Crystal record: Cs2WOBr3Cl2 (Fmm2)

Cs2WOBr3Cl2 was derived from Cs2MoOBr5 (I4mm; itself a constructed crystal) by replacing Mo by W, then replacing 40% of the Br by Cl in an ordered pattern.

The geometry is from r2SCAN (VASP, 520 eV cutoff) under symmetry constraints. Values from PBEsol (Quantum ESPRESSO) and the machine-learned potential PET-MAD-S 1.6 follow a separate relaxation.

Computing times, on virtual CPUs of a shared Intel Xeon server
Method | k-points | One run
r2SCAN (VASP) | 6×6×6 | not given
r2SCAN (GPAW) | 6×6×6 | 9.5 min on 8 CPUs
PBEsol (Quantum ESPRESSO) | 6×6×6 | not given
SCAN+rVV10 (VASP) | 6×6×6 | not given
PET-MAD-S 1.6 | n/a | under 1 s on 1 CPU
One run is the wall time to compute the 9-atom cell from scratch, at fixed geometry with those k-points, plus any analysis of its bands, orbitals and charges, which differs between methods.

The formation energy's elemental references include the Br2 molecule. The density of states is a broadened average over interpolated bands, and can be 20% or more from the value at the Fermi level itself. The k-mesh alone can make changes of about 3% in the density of states, so its trend here is hardly resolved. A review of the runs doubts the density of states, as the average over energy may be far from the value at the Fermi level itself, and can even change the other way.

data_Cs2WOBr3Cl2
_symmetry_space_group_name_H-M 'Fmm2'
_symmetry_Int_Tables_number 42
_cell_length_a 10.268
_cell_length_b 10.555
_cell_length_c 10.83
_cell_angle_alpha 90
_cell_angle_beta 90
_cell_angle_gamma 90
loop_
_atom_site_label
_atom_site_fract_x
_atom_site_fract_y
_atom_site_fract_z
O1 0 0 0.9295
Br1 0 0 0.5165
Cl1 0 0.2745 0.2501
Br2 0.253 0 0.2491
W1 0 0 0.7714
Cs1 0.25 0.25 0.4986

Property | Method and value
Formation energy (eV/atom) | r2SCAN gives −1.702, PBEsol gives −1.551
Volume per atom (Å³) | r2SCAN gives 32.60, PBEsol gives 30.85, PET-MAD-S 1.6 gives 32.47
Bulk modulus (GPa) | PET-MAD-S 1.6 gives 10
Density of states within 0.4 eV of E_F (states/eV per atom) | r2SCAN gives 0.29, PBEsol gives 0.28

It has no band gap in r2SCAN, and the states at the Fermi level are mainly W d. The hybrid HSE06 in the program VASP has no result, as it failed a test of convergence.

At 0 K, PET-MAD-S 1.6 finds no imaginary vibration in a supercell of 72 atoms. Its r2SCAN energy of mixing from Cs2WOBr5 and Cs2WOCl5 in the I4mm structure is +4 meV/atom.